Relaxed structures from a DFT study of interstitial Mg at the threading mixed (a+c) dislocation in GaN (P63mc)

They can include metastable forms and reference structures, such as a clean host or a free molecule. Learned potentials proposed many of the starting structures, and made any amorphous part.

The defect in the dipole's cell (Ga336MgN336), relaxed in r2SCAN:
673
Lattice="19.2073 -19.3712 2.4399 18.9034 19.3712 -3.2153 0 0 10.3674" pbc="T T T"
N 21.726 9.212 -1.765
N 16.995 11.973 -1.818
N 23.362 11.991 -1.777
N 15.664 14.804 -1.751
N 20.205 11.977 -1.729
N 18.83 14.758 -1.609
N 21.978 14.759 -1.608
Ga 28.04 7.455 -1.507
Ga 13.68 10.192 -1.538
Ga 15.296 7.304 -1.374
Ga 26.456 10.166 -1.366
N 20.68 17.542 -1.394
N 17.522 17.577 -1.372
Ga 15.398 12.968 -1.255
Ga 24.916 7.424 -1.2
Ga 16.913 10.111 -1.248
Ga 23.312 10.157 -1.168
Ga 24.957 12.919 -1.172
Ga 26.619 4.713 -1.134
Ga 18.553 7.349 -1.134
Ga 21.761 7.389 -1.082
Ga 20.132 10.129 -1.13
Ga 18.614 12.893 -1.086
Ga 21.804 12.906 -1.064
Ga 20.327 4.617 -0.92
Ga 23.5 4.655 -0.948
Ga 17.269 15.682 -0.939
Ga 20.431 15.676 -0.897
Ga 28.61 2.058 -0.79
Ga 22.276 1.875 -0.656
Ga 25.429 1.934 -0.721
Ga 19.138 18.456 -0.664
Ga 35.347 0.964 -0.581
Ga 32.164 1.211 -0.595
Ga 19.121 1.833 -0.641
Ga 27.262 -0.76 -0.432
N 32.608 4.816 -0.374
N 7.087 4.649 -0.278
Ga 12.847 0.549 -0.132
Ga 34.172 3.761 -0.095
N 10.361 4.588 -0.111
N 8.864 7.406 -0.069
Ga 9.89 0.852 0.034
Ga 3.587 0.926 0.072
Ga 6.747 0.921 0.05
N 10.527 10.226 0.088
N 12.124 7.336 0.222
Ga 16.766 -3.794 0.302
Ga 5.454 3.703 0.271
Ga 8.663 3.676 0.334
N 29.538 4.83 0.259
N 13.729 4.416 0.411
Ga 7.213 6.478 0.449
N 27.976 7.483 0.433
N 13.749 10.174 0.434
Ga 11.932 3.588 0.56
Ga 10.432 6.428 0.639
N 15.337 7.285 0.599
N 26.411 10.189 0.578
Ga 31.204 -6.295 0.735
N 12.2 -4.771 0.724
Ga 31.202 4.198 0.667
N 24.895 7.42 0.746
N 16.942 10.11 0.717
N 15.443 12.972 0.723
Ga 15.389 -6.586 0.825
N 26.591 4.696 0.808
N 18.573 7.327 0.829
N 20.134 10.13 0.827
N 23.291 10.166 0.782
N 24.913 12.951 0.777
N 10.647 -7.438 0.885
N 17.121 4.51 0.921
Ga 29.6 6.635 0.887
N 21.763 7.376 0.872
Ga 12.091 9.223 0.865
N 18.62 12.913 0.875
N 21.782 12.929 0.889
N 20.355 4.584 1.039
N 23.512 4.632 1.003
Ga 13.677 6.301 1.023
N 17.306 15.736 1.031
N 33.595 -1.515 1.095
Ga 28.02 9.286 1.065
Ga 13.749 12.045 1.096
N 20.414 15.715 1.057
N 7.563 -7.387 1.243
Ga 13.839 -4.055 1.181
N 25.475 1.909 1.237
N 28.712 2.018 1.173
Ga 15.294 9.173 1.206
Ga 12.277 -6.581 1.333
N 9.238 -4.665 1.272
N 30.523 -1.27 1.295
N 15.998 1.651 1.339
N 19.15 1.788 1.318
N 22.312 1.843 1.3
Ga 26.502 6.54 1.314
Ga 24.888 9.251 1.348
N 19.106 18.507 1.289
N 35.389 1.069 1.374
N 32.163 1.319 1.361
Ga 28.189 3.852 1.393
Ga 16.955 6.403 1.407
Ga 18.529 9.192 1.422
Ga 16.982 11.964 1.391
Ga 10.695 -9.237 1.501
N 6.19 -4.607 1.509
N 27.272 -0.74 1.515
Ga 20.192 6.451 1.549
Ga 23.37 6.486 1.518
Ga 21.73 9.223 1.466
Ga 20.194 11.968 1.498
Ga 23.364 11.99 1.457
Mg 33.518 -3.424 1.601
Ga 30.793 -3.29 1.646
N 11.206 -1.98 1.561
N 21.039 -0.955 1.629
N 24.183 -0.905 1.575
Ga 15.585 3.525 1.572
Ga 18.825 14.739 1.622
Ga 21.967 14.745 1.626
Ga 15.705 14.778 1.589
N 28.889 -3.39 1.722
N 8.076 -1.844 1.691
N 14.75 -1.359 1.692
N 17.875 -1.048 1.703
Ga 18.797 3.659 1.733
Ga 25.119 3.755 1.67
Ga 9.173 -6.501 1.785
N 4.929 -1.826 1.779
Ga 35.222 -0.814 1.817
N 12.828 0.58 1.798
Ga 21.985 3.705 1.755
N 34.126 3.841 1.841
Ga 17.505 17.543 1.846
Ga 20.657 17.519 1.837
Ga 10.838 -3.817 1.851
N 22.94 -3.702 1.89
N 26.064 -3.658 1.89
Ga 32.141 -0.574 1.938
N 19.824 -3.744 1.989
N 6.773 0.949 2.004
N 9.905 0.892 1.985
N 3.615 0.951 2.027
Ga 23.947 0.966 2.009
Ga 27.137 1.109 1.963
N 23.075 -14.724 2.131
N 24.78 -6.464 2.116
Ga 7.788 -3.702 2.144
Ga 17.652 0.84 2.088
Ga 20.783 0.919 2.053
N 19.903 -14.724 2.206
N 24.824 -11.971 2.243
N 23.254 -9.233 2.237
N 21.594 -6.491 2.156
N 28.029 -6.403 2.25
N 16.745 -3.878 2.237
Ga 28.842 -1.576 2.249
Ga 14.649 0.587 2.239
Ga 30.485 1.919 2.16
Ga 33.852 1.981 2.159
N 5.478 3.728 2.228
N 21.625 -11.985 2.267
N 20.08 -9.254 2.346
N 26.474 -9.207 2.29
Ga 4.67 -3.686 2.276
Ga 22.666 -1.832 2.337
Ga 25.809 -1.772 2.291
N 8.694 3.71 2.297
N 16.78 -14.67 2.406
N 18.47 -11.977 2.435
N 18.456 -6.538 2.353
Ga 19.52 -1.878 2.413
Ga 12.875 -1.388 2.4
Ga 9.717 -0.992 2.389
N 7.233 6.496 2.409
Ga 16.372 -2.031 2.519
Ga 3.385 -0.915 2.516
Ga 6.545 -0.921 2.465
N 11.966 3.61 2.518
N 31.041 3.805 2.49
Ga 19.626 -18.449 2.56
N 16.933 -9.256 2.612
Ga 24.555 -4.589 2.601
N 10.467 6.443 2.605
Ga 21.484 -15.682 2.74
N 31.422 -6.298 2.729
Ga 21.43 -4.626 2.653
Ga 27.747 -4.513 2.668
Ga 11.567 1.714 2.714
Ga 8.396 1.83 2.731
Ga 5.23 1.859 2.725
N 15.346 -11.927 2.753
Ga 23.211 -7.379 2.807
Ga 26.418 -7.334 2.842
N 15.332 -6.559 2.763
Ga 18.357 -4.684 2.837
Ga 2.067 1.853 2.758
N 29.543 6.549 2.825
N 12.126 9.209 2.84
Ga 18.345 -15.681 2.86
Ga 20.062 -12.922 2.947
Ga 23.222 -12.907 2.852
Ga 21.686 -10.158 2.925
Ga 24.864 -10.127 2.891
Ga 20.068 -7.416 2.929
Ga 7.106 4.624 2.944
Ga 32.69 4.671 2.894
Ga 28.086 -10.097 3.019
N 13.788 -9.238 3.01
N 13.721 -3.773 2.999
N 13.738 6.308 3.002
N 27.974 9.247 3.005
Ga 18.544 -10.169 3.113
Ga 29.718 -7.237 3.121
Ga 10.365 4.546 3.102
Ga 8.851 7.39 3.145
N 13.757 12.065 3.077
Ga 16.939 -12.895 3.186
N 12.21 -11.89 3.206
Ga 16.959 -7.441 3.224
N 15.323 9.174 3.179
N 12.215 -6.524 3.272
Ga 15.306 -4.721 3.319
N 28.101 3.741 3.34
N 26.452 6.486 3.258
N 24.863 9.23 3.294
Ga 10.49 10.202 3.294
Ga 15.417 -10.136 3.447
N 10.64 -9.204 3.442
N 16.983 6.384 3.373
Ga 12.083 7.313 3.431
N 18.546 9.189 3.382
N 21.727 9.212 3.419
N 17.002 11.979 3.36
N 23.362 11.992 3.407
Ga 31.805 -4.4 3.53
N 15.535 3.529 3.515
Ga 29.667 4.779 3.539
N 20.186 6.426 3.506
N 23.342 6.45 3.468
N 20.205 11.979 3.455
N 15.617 14.806 3.547
Ga 13.851 -12.773 3.604
N 33.502 -3.474 3.589
N 25.065 3.689 3.617
Ga 13.76 4.43 3.644
Ga 13.694 10.169 3.648
N 18.808 14.762 3.584
N 21.972 14.76 3.579
Ga 13.838 -7.442 3.668
N 9.114 -6.459 3.728
N 18.761 3.627 3.692
N 21.942 3.66 3.709
Ga 28.037 7.459 3.681
N 10.742 -3.732 3.786
N 35.199 -0.771 3.774
Ga 15.302 7.297 3.811
Ga 26.456 10.167 3.819
N 20.672 17.54 3.793
N 17.503 17.573 3.807
Ga 12.269 -10.099 3.871
N 32.137 -0.583 3.871
N 27.073 0.996 3.917
Ga 16.918 10.11 3.935
Ga 15.394 12.919 3.949
Ga 12.352 -4.724 3.97
N 17.607 0.796 4.037
N 20.734 0.867 4.006
N 23.89 0.906 3.965
N 30.313 1.362 3.977
Ga 24.916 7.425 3.985
Ga 23.313 10.158 4.016
Ga 24.956 12.919 4.013
Ga 10.714 -7.412 4.131
N 7.723 -3.651 4.089
N 33.852 2.078 4.111
Ga 17.079 4.562 4.136
Ga 26.615 4.715 4.055
Ga 18.555 7.348 4.051
Ga 21.762 7.388 4.103
Ga 20.133 10.13 4.056
Ga 18.614 12.894 4.101
Ga 21.804 12.906 4.121
N 4.625 -3.643 4.226
N 25.8 -1.832 4.247
N 28.954 -1.733 4.192
N 14.613 0.556 4.172
Ga 23.502 4.652 4.238
N 22.631 -1.885 4.291
Ga 33.58 -1.705 4.333
N 12.822 -1.316 4.335
N 9.659 -0.94 4.347
Ga 20.329 4.615 4.264
Ga 17.249 15.697 4.279
Ga 20.419 15.674 4.291
N 19.476 -1.935 4.367
N 6.489 -0.872 4.419
Ga 28.585 2.067 4.4
N 19.653 -18.412 4.516
Ga 7.589 -7.382 4.485
Ga 9.269 -4.687 4.517
N 16.373 -2.112 4.469
N 3.34 -0.871 4.469
Ga 19.125 1.831 4.543
Ga 22.283 1.871 4.527
Ga 25.438 1.92 4.467
Ga 19.125 18.454 4.519
N 21.398 -4.667 4.603
N 24.583 -4.624 4.557
N 27.881 -4.552 4.643
Ga 30.337 -0.556 4.635
Ga 35.383 0.988 4.608
Ga 32.245 1.215 4.641
Ga 15.977 1.726 4.562
N 21.5 -15.655 4.693
Ga 6.186 -4.62 4.747
N 11.505 1.798 4.671
N 2.023 1.896 4.71
N 5.188 1.9 4.679
N 8.358 1.878 4.687
N 18.349 -15.632 4.809
N 23.229 -12.889 4.805
N 24.867 -10.123 4.848
N 23.191 -7.392 4.761
N 26.421 -7.349 4.805
N 18.284 -4.745 4.78
Ga 11.154 -2.066 4.796
Ga 24.186 -0.883 4.808
Ga 27.328 -0.803 4.774
N 32.555 4.756 4.822
N 20.051 -12.901 4.895
N 21.669 -10.154 4.875
N 20.021 -7.437 4.876
Ga 8.046 -1.876 4.919
Ga 14.725 -1.276 4.931
Ga 17.861 -0.988 4.926
Ga 21.028 -0.92 4.857
N 7.087 4.648 4.905
N 28.107 -10.104 4.985
Ga 4.903 -1.847 5.009
N 16.898 -12.876 5.128
N 18.503 -10.172 5.057
N 29.73 -7.282 5.089
Ga 22.962 -3.675 5.12
Ga 26.159 -3.626 5.098
Ga 12.85 0.549 5.051
Ga 34.172 3.769 5.097
N 10.362 4.587 5.073
N 8.861 7.4 5.112
N 16.885 -7.479 5.167
Ga 19.828 -3.707 5.224
Ga 6.75 0.922 5.234
Ga 9.892 0.852 5.218
Ga 18.123 -17.491 5.282
Ga 24.775 -6.434 5.343
N 15.187 -4.815 5.256
Ga 29.485 -3.616 5.334
Ga 3.594 0.927 5.256
N 10.519 10.206 5.266
Ga 19.96 -14.752 5.442
Ga 23.112 -14.748 5.36
N 15.348 -10.172 5.389
Ga 21.6 -6.464 5.388
N 31.37 -4.406 5.395
N 12.123 7.332 5.406
N 13.753 -12.864 5.544
Ga 21.657 -11.991 5.5
Ga 24.835 -11.975 5.469
Ga 23.262 -9.217 5.467
Ga 26.462 -9.193 5.512
Ga 28.01 -6.4 5.455
Ga 16.774 -3.795 5.485
Ga 5.454 3.703 5.454
Ga 8.663 3.675 5.518
N 29.56 4.789 5.468
Ga 16.853 -14.722 5.643
Ga 20.107 -9.244 5.582
N 13.761 -7.483 5.607
Ga 18.479 -6.512 5.594
N 13.731 4.415 5.596
Ga 7.211 6.475 5.632
N 27.983 7.469 5.619
N 13.732 10.178 5.622
Ga 18.519 -11.995 5.673
Ga 11.933 3.587 5.744
N 12.203 -10.139 5.81
Ga 10.431 6.425 5.822
N 15.334 7.288 5.784
N 26.413 10.184 5.762
Ga 16.977 -9.272 5.856
Ga 31.304 -6.306 5.926
N 12.202 -4.771 5.907
Ga 31.185 4.045 5.931
N 24.897 7.417 5.93
N 16.935 10.115 5.9
N 15.405 12.944 5.906
Ga 15.398 -11.981 6.002
Ga 15.391 -6.586 6.009
N 26.598 4.685 5.997
N 18.572 7.329 6.013
N 20.13 10.134 6.011
N 23.291 10.167 5.966
N 24.91 12.95 5.961
N 10.647 -7.438 6.069
N 17.121 4.511 6.106
Ga 29.608 6.605 6.075
N 21.764 7.376 6.056
Ga 12.083 9.216 6.053
N 18.6 12.916 6.06
N 21.774 12.93 6.074
N 20.355 4.584 6.223
N 23.515 4.627 6.187
Ga 13.677 6.301 6.208
Ga 28.023 9.275 6.248
N 17.199 15.738 6.221
N 20.372 15.711 6.243
Ga 13.843 -9.269 6.255
N 33.54 -1.659 6.287
N 28.642 1.993 6.342
Ga 13.715 12.049 6.293
N 7.563 -7.386 6.427
Ga 13.842 -4.055 6.365
N 25.469 1.886 6.423
Ga 15.287 9.179 6.39
Ga 12.274 -11.929 6.451
Ga 12.278 -6.581 6.518
N 9.238 -4.665 6.456
Ga 33.237 -3.553 6.518
N 15.997 1.651 6.523
N 19.15 1.788 6.502
N 22.31 1.84 6.484
Ga 26.504 6.531 6.498
Ga 24.888 9.249 6.531
N 19.081 18.5 6.471
N 30.306 -0.573 6.568
N 35.371 1.033 6.567
N 32.234 1.314 6.562
Ga 28.19 3.823 6.597
Ga 16.954 6.405 6.591
Ga 18.524 9.196 6.605
Ga 21.728 9.225 6.65
Ga 16.964 11.97 6.587
Ga 23.359 11.992 6.641
Ga 10.696 -9.237 6.687
N 6.188 -4.606 6.694
N 11.206 -1.981 6.745
N 27.307 -0.825 6.712
Ga 20.192 6.452 6.733
Ga 23.371 6.483 6.702
Ga 20.183 11.975 6.682
Ga 15.524 14.782 6.683
N 21.044 -0.957 6.812
N 24.194 -0.915 6.761
Ga 15.583 3.526 6.754
Ga 18.759 14.744 6.804
Ga 21.942 14.748 6.808
N 8.076 -1.844 6.875
N 14.751 -1.359 6.876
N 17.878 -1.048 6.887
Ga 18.796 3.66 6.917
Ga 21.985 3.703 6.938
Ga 25.123 3.742 6.852
Ga 9.173 -6.501 6.969
Ga 10.838 -3.817 7.035
N 26.129 -3.666 7.045
N 4.926 -1.827 6.964
Ga 35.19 -0.856 7.004
N 12.828 0.579 6.981
N 34.141 3.85 7.03
Ga 17.476 17.537 7.039
Ga 20.64 17.518 7.019
N 22.967 -3.705 7.072
Ga 32.126 -0.634 7.095
Ga 27.118 1.047 7.14
N 18.079 -17.442 7.235
N 19.834 -3.745 7.172
N 29.341 -3.548 7.247
N 3.614 0.949 7.211
N 6.772 0.948 7.188
N 9.905 0.892 7.169
Ga 20.782 0.917 7.236
Ga 23.94 0.957 7.194
Ga 30.333 1.377 7.205
N 23.076 -14.722 7.314
N 21.597 -6.49 7.339
N 24.787 -6.467 7.301
Ga 7.787 -3.702 7.329
Ga 17.651 0.84 7.271
N 19.907 -14.718 7.39
N 24.823 -11.972 7.426
N 23.254 -9.231 7.42
N 28.028 -6.442 7.413
N 16.749 -3.878 7.42
Ga 28.962 -1.663 7.396
Ga 14.649 0.587 7.423
Ga 33.85 1.995 7.364
N 5.477 3.725 7.412
N 21.625 -11.983 7.45
N 20.079 -9.253 7.529
N 26.471 -9.211 7.472
N 18.456 -6.54 7.537
Ga 4.666 -3.686 7.461
Ga 22.67 -1.836 7.518
Ga 25.822 -1.79 7.479
N 8.694 3.709 7.48
N 16.778 -14.666 7.587
N 18.466 -11.976 7.618
Ga 19.522 -1.879 7.595
Ga 12.875 -1.387 7.583
Ga 9.716 -0.993 7.573
Ga 6.543 -0.922 7.649
N 7.23 6.49 7.592
Ga 19.64 -18.445 7.745
Ga 16.373 -2.032 7.702
Ga 3.38 -0.917 7.7
N 11.966 3.61 7.701
N 16.927 -9.263 7.797
Ga 21.443 -4.626 7.833
Ga 24.587 -4.59 7.775
Ga 27.771 -4.539 7.783
N 31.073 3.763 7.752
N 10.466 6.442 7.789
Ga 21.486 -15.68 7.923
N 15.327 -11.947 7.941
N 15.331 -6.561 7.947
N 31.351 -6.32 7.9
Ga 11.567 1.714 7.898
Ga 2.063 1.849 7.942
Ga 8.396 1.829 7.915
Ga 5.228 1.857 7.909
Ga 18.349 -15.67 8.046
Ga 23.221 -12.907 8.035
Ga 23.212 -7.377 7.991
Ga 26.414 -7.34 8.033
Ga 18.361 -4.685 8.019
N 29.545 6.547 8.009
N 12.116 9.213 8.026
Ga 20.062 -12.919 8.13
Ga 21.685 -10.156 8.108
Ga 24.861 -10.13 8.075
Ga 20.069 -7.415 8.113
Ga 7.105 4.62 8.128
Ga 32.682 4.692 8.061
Ga 28.078 -10.109 8.201
N 13.783 -9.243 8.194
N 13.722 -3.774 8.182
N 13.735 6.31 8.186
N 27.974 9.245 8.188
Ga 18.543 -10.169 8.296
Ga 29.664 -7.273 8.296
Ga 10.365 4.545 8.286
Ga 8.846 7.383 8.33
N 13.706 12.11 8.259
Ga 16.935 -12.893 8.371
N 12.202 -11.901 8.388
Ga 16.957 -7.445 8.408
N 26.453 6.485 8.441
N 15.311 9.186 8.361
N 12.214 -6.526 8.457
Ga 15.307 -4.723 8.503
N 33.137 -3.581 8.503
N 28.102 3.729 8.536
N 24.863 9.23 8.477
Ga 10.469 10.193 8.482
Ga 15.408 -10.15 8.63
N 10.64 -9.208 8.627
Ga 31.394 -4.483 8.581
N 16.978 6.388 8.556
Ga 12.081 7.316 8.615
N 18.543 9.189 8.566
N 15.532 3.53 8.697
Ga 29.687 4.753 8.685
N 20.185 6.427 8.689
N 23.341 6.452 8.651
Ga 13.824 -12.815 8.784
N 25.062 3.694 8.797
Ga 13.758 4.432 8.827
Ga 13.837 -7.446 8.851
N 9.113 -6.461 8.912
N 35.146 -0.822 8.947
N 18.758 3.629 8.875
N 21.939 3.662 8.892
N 10.74 -3.733 8.969
N 32.111 -0.628 9.017
Ga 12.266 -10.11 9.056
N 23.881 0.911 9.15
N 27.058 1.014 9.1
Ga 12.352 -4.725 9.154
N 17.603 0.797 9.22
N 20.728 0.87 9.189
N 30.269 1.244 9.154
Ga 10.713 -7.416 9.314
N 7.718 -3.652 9.273
N 28.839 -1.701 9.331
N 33.817 2.062 9.316
Ga 17.075 4.565 9.318
N 4.611 -3.645 9.411
N 25.752 -1.837 9.437
N 14.61 0.558 9.356
N 19.464 -1.935 9.549
N 22.605 -1.885 9.472
Ga 33.511 -1.738 9.535
N 12.82 -1.316 9.517
N 9.656 -0.94 9.531
N 6.484 -0.874 9.603
N 19.65 -18.416 9.701
Ga 7.588 -7.385 9.668
Ga 9.266 -4.688 9.701
N 24.495 -4.639 9.728
N 27.588 -4.647 9.715
N 16.367 -2.112 9.651
N 3.329 -0.873 9.653
Ga 15.974 1.728 9.745
N 21.366 -4.674 9.782
Ga 30.347 -0.688 9.829
N 21.5 -15.659 9.876
N 23.174 -7.403 9.944
Ga 6.177 -4.62 9.931
N 11.503 1.799 9.855
N 2.013 1.892 9.895
N 5.184 1.899 9.863
N 8.356 1.878 9.87
N 18.347 -15.643 9.995
N 23.226 -12.894 9.989
N 24.857 -10.135 10.031
N 26.389 -7.375 9.996
N 18.271 -4.747 9.962
Ga 11.152 -2.066 9.98
Ga 21.012 -0.917 10.04
Ga 24.154 -0.877 9.989
N 20.05 -12.906 10.079
N 21.664 -10.16 10.059
N 20.014 -7.44 10.059
Ga 8.043 -1.876 10.103
Ga 14.722 -1.276 10.114
Ga 17.854 -0.986 10.11
N 18.503 -10.172 10.241
N 28.093 -10.119 10.167
Ga 28.992 -3.489 10.176
Ga 4.895 -1.847 10.192
N 16.904 -12.872 10.312
N 16.883 -7.477 10.35
N 29.663 -7.312 10.269
Ga 22.914 -3.675 10.304
Ga 26.028 -3.641 10.3
N 15.182 -4.815 10.439
N 30.792 -4.445 10.364
Ga 19.81 -3.706 10.408
Ga 18.111 -17.507 10.464
Ga 23.11 -14.751 10.544
Ga 24.752 -6.442 10.524
Ga 19.959 -14.758 10.625
N 15.352 -10.164 10.57
Ga 21.589 -6.466 10.571
Ga 27.959 -6.394 10.646
N 13.764 -12.842 10.721
Ga 21.655 -11.995 10.684
Ga 24.831 -11.982 10.653
Ga 23.256 -9.224 10.651
Ga 26.451 -9.207 10.696
Ga 16.861 -14.717 10.83
Ga 20.105 -9.245 10.766
N 13.759 -7.483 10.791
Ga 18.475 -6.511 10.778
Ga 18.522 -11.993 10.857
N 12.203 -10.139 10.995
Ga 16.978 -9.269 11.038
Ga 15.403 -11.972 11.178
Ga 13.843 -9.269 11.438
Ga 12.275 -11.931 11.63
N 18.054 -17.459 12.416
